Relaxed structures: Ca on Ga2AsSb(001)

The contact is strained to fit the semiconductor's face, in one or more orientations, and the learned potential PET-MAD chose the terminations. DFT then relaxed each cell, with the semiconductor's middle held.

A periodic cell with two interfaces (As21Ca23Ga32Sb19), relaxed in r2SCAN:
95
Lattice="8.3514 0 0 0 8.3514 0 2.6542 -4.6986 36.7434" pbc="T T T"
Ga 2.088 2.088 0
Ga 6.264 2.088 0
Ga 2.088 6.264 0
Ga 6.264 6.264 0
Sb 4.176 2.088 1.579
Sb 8.351 2.088 1.579
Sb 4.176 6.264 1.579
Sb 8.351 6.264 1.579
Ga 4.176 0 3.158
Ga 8.351 0 3.158
Ga 4.176 4.176 3.158
Ga 8.351 4.176 3.158
As 2.088 0 4.531
As 6.264 0 4.531
As 2.088 4.176 4.531
As 6.264 4.176 4.531
Ga 6.225 6.265 5.818
Ga 2.142 2.088 5.938
Ga 6.253 2.095 5.931
Ga 2.131 6.273 5.948
Sb 8.345 2.057 7.548
Sb 8.236 6.282 7.472
Sb 4.226 2.189 7.648
Sb 4.302 6.19 7.553
Ga 5.089 0.022 8.979
Ga 7.552 4.135 9.023
Ga 7.916 0.006 9.227
Ga 4.683 4.159 9.539
Ca 2.048 6.295 9.662
Ca 2.163 2.105 10.172
Ca 6.501 6.244 10.814
Ca 6.511 1.968 11.139
As 8.948 4.394 11.336
Sb 3.77 -0.348 11.646
Ca 3.532 4.74 12.474
Ca 9.292 -0.754 13.489
As 7.186 1.16 13.856
Ca 7.364 4.036 13.905
Ca 4.377 1.832 14.079
Ca 5.509 -1.319 14.223
As 4.563 4.337 15.375
As 7.815 6.223 15.725
As 3.061 -0.108 15.776
Ca 2.086 5.455 16.467
Ca 8.531 0.658 16.635
Ca 5.302 -1.438 17.441
Ca 3.834 2.181 17.641
Ca 6.963 3.909 17.598
As 9.66 3.337 18.15
As 2.463 -0.541 18.215
As 6.444 0.983 18.809
As 5.335 5.157 19.784
Ca 9.182 1.394 20.107
Ca 2.523 4.828 20.277
Ca 4.372 -0.405 20.445
Ca 7.567 -1.867 20.928
Ca 5.968 2.713 21.146
Sb 1.863 -0.832 22.142
Sb 8.554 3.676 22.54
Sb 5.841 0.061 23.094
Ca 2.997 1.985 23.451
Ga 2.355 5.086 23.464
Ca 5.361 -3.001 23.719
Ga 6.679 2.403 24.265
Ca 8.532 -0.705 24.783
Ca 4.782 -0.126 26.121
Ga 5.059 3.441 26.116
Sb 2.714 -2.604 26.192
Sb 6.949 -2.741 26.466
Sb 1.916 1.552 26.461
Ga 7.447 1.619 26.618
Ga 2.562 3.701 27.944
Ga 6.968 -0.501 28.009
Ga 2.45 -0.575 28.053
Ga 6.968 3.523 28.134
As 4.716 -0.484 29.347
As 4.726 3.647 29.368
As 8.972 3.7 29.546
As 8.878 -0.563 29.565
Ga 4.731 -2.606 30.76
Ga 4.722 1.581 30.785
Ga 8.921 -2.623 30.904
Ga 8.93 1.589 30.853
Sb 2.654 -2.611 32.417
Sb 6.83 -2.611 32.417
Sb 2.654 1.565 32.417
Sb 6.83 1.565 32.417
Ga 2.654 -0.523 33.996
Ga 6.83 -0.523 33.996
Ga 2.654 3.653 33.996
Ga 6.83 3.653 33.996
As 4.742 -0.523 35.369
As 8.918 -0.523 35.369
As 4.742 3.653 35.369
As 8.918 3.653 35.369

A periodic cell with two interfaces (As26Ca29Ga45Sb27), relaxed in r2SCAN:
127
Lattice="4.1757 8.3514 0 -8.3514 4.1757 0 4.2639 -2.1035 40.298" pbc="T T T"
Ga -2.088 2.088 0
Ga -6.264 6.264 0
Ga -2.088 6.264 0
Ga 2.088 6.264 0
Ga -2.088 10.439 0
Sb 0 2.088 1.579
Sb -4.176 6.264 1.579
Sb 0 6.264 1.579
Sb -4.176 10.439 1.579
Sb 0 10.439 1.579
Ga -4.176 4.176 3.158
Ga 0 4.176 3.158
Ga -4.176 8.351 3.158
Ga 0 8.351 3.158
Ga 4.176 8.351 3.158
As -6.264 4.176 4.531
As -2.088 4.176 4.531
As 2.088 4.176 4.531
As -2.088 8.351 4.531
As 2.088 8.351 4.531
Ga -2.091 2.08 5.945
Ga -6.275 6.254 5.934
Ga -2.136 6.265 5.877
Ga 2.092 6.266 5.932
Ga -2.049 10.45 5.871
Sb -0.072 6.222 7.436
Sb -4.093 10.437 7.439
Sb -4.182 6.306 7.517
Sb -0.023 10.378 7.526
Sb -0.002 2.112 7.555
Ga -4.068 4.183 9.034
Ga -0.057 8.222 9.097
Ga 4.039 8.319 9.066
Ga -4.243 8.393 9.111
Ga -0.019 4.233 9.155
Ga 2.054 4.932 10.324
Ga 1.958 7.641 10.436
As -2.162 8.264 10.53
As -2.119 3.942 10.553
As -6.111 4.311 10.561
Ca 0.074 2.051 11.512
Ca 4.467 6.411 11.516
Ca -0.104 10.192 11.461
Ga -2.13 6.07 11.796
Ga -4.659 5.951 12.078
As 2.535 3.897 12.608
As 2.087 8.648 12.767
Ca 0.807 6.063 13.064
Ga -6.234 4.426 13.219
Ca -3.024 8.02 13.742
Ca -3.139 4.295 14.129
As -1.695 10.518 14.298
Ca 3.983 8.168 14.938
Ca 1.873 2.735 15.179
Ca 0.575 8.988 15.236
Sb 2.04 6.037 16.224
Sb -1.429 2.653 16.269
Sb -3.52 6.81 16.674
Ca -3.043 9.889 17.14
Ca -0.771 5.611 17.311
Sb 1.453 0.519 17.619
Ca -3.974 3.783 17.775
Ca 2.141 3.686 18.498
Ca 2.636 8.322 18.471
Sb 0.162 6.035 20.313
Ca -2.951 6.703 20.35
Ca 1.748 -0.401 20.541
As -3.699 3.799 20.615
Ca 0.292 9.308 21.226
As 3.233 8.747 21.264
Ca -0.965 3.286 21.387
Ca 2.826 5.824 21.83
As 4.077 3.156 22.806
Ca -4.106 4.469 23.403
Ca -0.692 6.559 23.792
Ca -0.71 0.508 24.088
Ca 5.423 5.454 24.08
Sb -1.209 3.536 24.678
As 2.189 6.393 24.684
Ca 2.066 3.538 24.88
Sb 2.124 0.022 25.858
As -1.9 8.089 26.298
Ca -3.841 1.978 26.37
Ca 3.844 6.439 27.206
Ca 0.24 6.269 27.282
Ca 4.479 1.911 27.457
Ca 0.204 2.029 27.467
Ga 2.21 4.128 28.181
Ga -2.125 3.663 28.363
Ga 2.068 8.85 28.361
Ga 2.213 -0.808 28.628
Ga -1.954 9.097 28.59
Sb 0.092 4.118 29.929
Sb 4.194 4.174 29.954
Sb 4.181 8.331 30.012
Sb -4.074 4.108 30.121
Sb 0.116 8.396 30.074
Ga 0.148 2.099 31.626
Ga 4.266 2.099 31.632
Ga 0.058 6.212 31.581
Ga 4.188 6.217 31.638
Ga 0.069 10.414 31.755
As -1.967 2.067 33.016
As 2.202 2.082 33.026
As -1.997 6.234 32.996
As 2.126 6.243 33.006
As 6.291 6.241 33.033
Ga 2.173 -0.016 34.4
Ga 6.346 4.149 34.394
Ga -1.995 4.151 34.393
Ga 2.173 4.163 34.4
Ga 2.175 8.337 34.394
Sb 0.088 -0.016 35.972
Sb 4.264 -0.016 35.972
Sb 0.088 4.16 35.972
Sb 4.264 4.16 35.972
Sb 0.088 8.336 35.972
Ga -4.088 2.072 37.55
Ga 0.088 2.072 37.55
Ga 4.264 2.072 37.55
Ga 0.088 6.248 37.55
Ga 4.264 6.248 37.55
As -2 2.072 38.924
As 2.176 2.072 38.924
As -2 6.248 38.924
As 2.176 6.248 38.924
As 6.352 6.248 38.924
